Relaxed point defects in CdZnGe2P4 (I-4)

Each is one defect in a periodic cell, named by the atoms that it adds and removes. Nearby atoms may have rearranged, and its site needn't be the most stable one. Unless it was free, the lattice is the bulk crystal's, which may come from another functional.

One interstitial F atom (Cd6FGe12P24Zn6, charge +1), loosely relaxed in r2SCAN:
49
Lattice="2.7972 -8.3916 -5.4084 2.7972 8.3916 -5.4084 8.3916 -2.7972 5.4084" pbc="T T T"
Cd 5.65 -0.05 -10.75
Zn 5.652 -2.726 -8.166
P 4.382 -4.164 -6.786
P 6.933 -1.259 -6.839
P 4.261 1.305 -6.844
Ge 5.637 -5.559 -5.411
Cd 8.389 -2.753 -5.43
Cd 2.801 -2.743 -5.401
Ge 5.585 0.016 -5.435
P 4.337 -6.894 -4.004
P 12.456 -4.255 -4.023
P 6.916 -4.226 -3.992
P 4.304 -1.296 -4.001
P 9.902 -1.308 -4.021
P 6.875 1.345 -4.032
P 4.262 4.258 -4.045
Zn 8.019 5.145 -3.134
Ge 5.608 -8.412 -2.737
Zn 2.805 -5.6 -2.713
Zn 8.422 -5.535 -2.71
Ge 5.589 -2.775 -2.722
Ge 11.185 -2.778 -2.721
Zn 2.784 0.016 -2.715
Zn 8.37 0.017 -2.743
Ge 5.524 2.757 -2.742
Ge 11.148 2.817 -2.714
P 7.105 -7.109 -1.489
P 4.115 -4.079 -1.45
P 1.415 -1.479 -1.466
P 9.724 -4.044 -1.4
P 7.057 -1.475 -1.436
P 4.102 1.484 -1.404
P 9.698 1.505 -1.439
P 6.96 4.039 -1.42
P 10.055 -9.333 -1.151
Cd 5.574 -5.651 -0.106
Ge 2.713 -2.815 -0.098
Ge 8.37 -2.749 -0.016
Cd 5.611 -0.001 0.012
Cd 11.164 -0.01 -0.039
Ge 8.377 2.803 -0.046
Ge 8.368 -8.248 0.092
P 7.103 -4.192 1.301
P 4.004 -1.491 1.278
P 9.674 -1.44 1.429
P 7.104 1.5 1.404
P 9.711 -6.992 1.457
Ge 8.571 0.204 2.675
F 6.219 -1.538 3.093

One interstitial F atom (Cd16FGe32P64Zn16, charge -1), relaxed in r2SCAN:
129
Lattice="0 -11.1888 -10.8167 -11.1888 0 -10.8167 11.1888 0 -10.8167" pbc="T T T"
Zn 0.001 -8.396 -29.744
P -1.323 -9.891 -28.436
Ge 0.008 -5.604 -27.034
P -4.302 -9.857 -25.628
P 1.305 -9.863 -25.636
P -1.287 -6.938 -25.63
Ge -5.592 -8.391 -24.33
Ge 0.013 -8.403 -24.338
Ge 5.598 -8.4 -24.338
P 1.491 -7.119 -23.056
P -1.478 -4.082 -23.125
P -7.064 -9.684 -23.039
P -1.467 -9.693 -23.047
P 4.139 -9.698 -23.038
P -4.118 -7.109 -23.037
Cd -0.003 -5.593 -21.697
Ge -8.389 -8.399 -21.616
Ge -2.8 -8.421 -21.62
Ge 2.807 -8.404 -21.632
Ge 8.389 -8.395 -21.624
Ge -2.741 -2.863 -21.557
Ge 2.815 -2.802 -21.619
P -1.487 -7.111 -20.251
F -1.396 -4.205 -20.278
P -9.684 -9.73 -20.216
P -4.108 -9.739 -20.217
P 1.504 -9.724 -20.218
P 7.075 -9.71 -20.221
P -7.091 -7.069 -20.215
P 4.101 -7.069 -20.223
P 1.544 -4.15 -20.234
P -4.17 -4.125 -20.212
P -1.514 -1.404 -20.187
Ge -2.717 -5.517 -18.995
Ge 2.8 -11.186 -18.928
Ge 8.38 -11.154 -18.924
Zn -5.57 -8.374 -18.905
Zn -0.004 -8.394 -18.93
Zn 5.589 -8.39 -18.925
Ge -8.385 -5.599 -18.926
Ge 2.811 -5.599 -18.93
Ge 8.392 -5.598 -18.923
Zn -0.046 -2.862 -18.942
Zn 5.596 -2.798 -18.924
Ge 2.803 -0.002 -18.915
P -4.227 -6.853 -17.67
P 1.323 -1.303 -17.654
P -6.906 -9.898 -17.633
P -1.329 -9.895 -17.632
P 4.265 -9.896 -17.625
P -9.856 -6.891 -17.635
P 1.322 -6.878 -17.631
P 6.92 -6.886 -17.627
P -6.926 -4.316 -17.618
P 4.271 -4.308 -17.628
P -4.275 -1.281 -17.634
P -1.323 -4.302 -17.524
Cd -2.81 -8.372 -16.25
Ge -0.002 -11.181 -16.221
Cd -8.38 -8.395 -16.234
Cd 2.788 -8.385 -16.236
Cd 8.392 -8.393 -16.227
Ge -5.572 -5.621 -16.236
Ge 0.005 -5.608 -16.174
Ge 5.591 -5.594 -16.213
Cd -2.818 -2.776 -16.208
Cd 2.793 -2.792 -16.242
Ge -5.599 -0.003 -16.214
Ge 0.016 -0.011 -16.227
Ge 5.599 -0.002 -16.211
P -4.286 -9.857 -14.814
P 1.3 -9.857 -14.81
P -6.881 -6.928 -14.814
P -1.295 -6.947 -14.791
P 4.296 -6.931 -14.81
P -9.885 -4.264 -14.821
P -4.305 -4.271 -14.813
P 1.312 -4.263 -14.798
P 6.884 -4.262 -14.816
P -6.894 -1.335 -14.806
P -1.287 -1.326 -14.808
P 4.302 -1.34 -14.813
Ge -0.001 -8.406 -13.505
Zn -8.384 -5.599 -13.526
Zn -2.797 -5.595 -13.519
Zn 2.803 -5.596 -13.51
Zn 8.385 -5.603 -13.544
Ge -5.593 -2.807 -13.523
Ge 0.007 -2.796 -13.517
Ge 5.615 -2.783 -13.504
Zn -8.399 -0.008 -13.51
Zn -2.796 -0.001 -13.523
Zn 2.804 -0.004 -13.522
Zn 8.379 -0.019 -13.509
P -1.475 -9.693 -12.219
P -4.123 -7.106 -12.225
P 1.474 -7.11 -12.217
P -7.059 -4.089 -12.227
P -1.464 -4.088 -12.222
P 4.128 -4.08 -12.229
P -9.721 -1.518 -12.217
P -4.121 -1.515 -12.229
P 1.475 -1.508 -12.219
P 7.106 -1.543 -12.202
Cd -5.594 -5.601 -10.828
Cd 0.006 -5.596 -10.823
Cd 5.582 -5.606 -10.834
Ge -2.795 -2.802 -10.808
Ge 2.804 -2.799 -10.806
Cd -5.594 -0.009 -10.832
Cd 0.005 0 -10.825
Cd 5.626 -0.026 -10.845
Cd 11.188 -0.004 -10.819
P -1.5 -7.059 -9.404
P -4.093 -4.134 -9.403
P 1.505 -4.132 -9.401
P -7.086 -1.459 -9.4
P -1.499 -1.466 -9.405
P 4.095 -1.455 -9.405
Zn 0.002 -2.798 -8.11
Zn 5.566 -2.795 -8.1
Ge -2.798 -0.002 -8.108
P -1.322 -4.31 -6.814
P -4.263 -1.294 -6.81
P 1.328 -1.286 -6.817
Cd -2.792 -2.803 -5.412
Cd 2.798 -2.796 -5.42
P -1.294 -1.322 -4.007
Ge -0.002 -2.795 -2.726

One interstitial F atom (Cd16FGe32P64Zn16, atomic moments summing to 0.5 μB), relaxed in r2SCAN:
129
Lattice="0 -11.1888 -10.8167 -11.1888 0 -10.8167 11.1888 0 -10.8167" pbc="T T T"
P -1.33 -9.897 -28.451
Ge -0.008 -11.185 -27.031
P -4.3 -9.855 -25.631
P 1.296 -9.855 -25.629
P -1.299 -6.925 -25.629
Zn -2.795 -11.178 -24.334
Ge 0 -8.391 -24.335
Ge 5.573 -8.381 -24.322
Zn 2.77 -5.573 -24.305
P -7.083 -9.682 -23.059
P -1.475 -4.077 -23.053
P -1.468 -9.674 -23.039
P 4.12 -9.687 -23.031
P -4.128 -7.098 -23.047
P 1.467 -7.108 -23.04
Cd -5.617 -11.183 -21.656
Cd 0.014 -5.578 -21.672
Cd -0.002 -11.182 -21.641
Ge -2.783 -8.364 -21.633
Ge 2.795 -8.392 -21.623
Cd -5.576 -5.607 -21.622
P -4.049 -9.755 -20.253
P -7.165 -7.09 -20.308
P -9.715 -9.729 -20.235
P 1.509 -9.729 -20.216
P 7.1 -9.723 -20.224
P 4.09 -7.054 -20.224
P -1.457 -7.047 -20.244
P -4.063 -4.124 -20.236
P 1.507 -4.119 -20.237
P -1.499 -1.458 -20.236
Zn -5.848 -8.714 -19.212
Ge -2.649 -5.484 -18.952
Zn 0.054 -2.743 -18.963
Zn 0.01 -8.385 -18.937
Zn 5.595 -8.389 -18.934
Zn 11.175 -8.391 -18.937
Ge -8.392 -5.625 -18.926
Ge 2.793 -5.588 -18.93
Zn -5.575 -2.81 -18.929
Ge -2.795 -0.004 -18.93
Ge 2.761 -0.004 -18.927
F -5.019 -6.997 -18.473
P -1.314 -9.916 -17.663
P -6.981 -9.922 -17.604
P 4.274 -9.897 -17.637
P -9.878 -6.891 -17.637
P 1.327 -6.878 -17.633
P 6.921 -6.882 -17.635
P -6.911 -4.324 -17.641
P 4.264 -4.299 -17.638
P -1.218 -4.203 -17.647
P -4.261 -1.295 -17.632
P 1.325 -1.284 -17.626
P -3.832 -6.451 -17.201
Cd -2.792 -8.507 -16.229
Cd -8.407 -8.359 -16.219
Cd 2.799 -8.392 -16.244
Cd 8.391 -8.389 -16.237
Ge 0.007 -5.574 -16.226
Ge 5.591 -5.593 -16.224
Ge 11.184 -5.594 -16.219
Cd -2.79 -2.812 -16.238
Cd 2.788 -2.806 -16.237
Ge -5.59 -0.002 -16.223
Ge 5.585 -0.02 -16.225
Ge -5.633 -5.525 -16.098
P -1.324 -6.927 -14.852
P -4.339 -9.865 -14.811
P 1.278 -9.844 -14.829
P -6.934 -6.914 -14.764
P 4.293 -6.924 -14.817
P -9.896 -4.257 -14.819
P 1.299 -4.262 -14.798
P 6.883 -4.258 -14.818
P -4.316 -4.192 -14.751
P -6.896 -1.328 -14.823
P -1.299 -1.331 -14.806
P 4.287 -1.341 -14.816
Zn -2.806 -11.18 -13.532
Zn 2.784 -11.181 -13.55
Ge -0.022 -8.369 -13.548
Ge 5.588 -8.39 -13.525
Zn -2.799 -5.587 -13.536
Zn 2.804 -5.588 -13.512
Zn 8.387 -5.589 -13.525
Ge -5.601 -2.75 -13.479
Ge 0.004 -2.789 -13.51
Ge 5.591 -2.796 -13.516
Zn 2.794 -0.001 -13.517
P 1.44 -7.097 -12.261
P -1.479 -9.67 -12.247
P -4.128 -7.095 -12.233
P -7.068 -4.065 -12.216
P -1.472 -4.085 -12.23
P 4.138 -4.092 -12.209
P -9.721 -1.497 -12.24
P -4.124 -1.474 -12.202
P 1.477 -1.504 -12.212
P 7.062 -1.492 -12.24
Cd -0.015 -11.186 -10.856
Ge 2.728 -8.403 -10.869
Ge -2.801 -8.388 -10.82
Cd -5.599 -5.59 -10.836
Cd -0.001 -5.592 -10.833
Ge -8.396 -2.784 -10.817
Ge -2.798 -2.794 -10.816
Ge 2.804 -2.804 -10.803
Ge 8.386 -2.781 -10.827
Cd 5.595 -0.002 -10.821
P -1.508 -7.054 -9.413
P -4.096 -4.127 -9.412
P 1.511 -4.148 -9.405
P -7.109 -1.451 -9.401
P -1.488 -1.481 -9.412
P 4.102 -1.474 -9.399
Ge -2.8 -5.591 -8.113
Zn -5.605 -2.797 -8.125
Zn 0.009 -2.807 -8.117
Ge -2.788 -0.03 -8.119
Ge 2.807 -0.005 -8.11
P -1.329 -4.301 -6.818
P -4.275 -1.298 -6.827
P 1.333 -1.299 -6.823
Cd -2.802 -2.798 -5.423
Cd 2.807 -2.81 -5.434
Ge 0.005 -0.007 -5.415
P -1.303 -1.325 -4.008
Ge -0.004 -2.789 -2.712
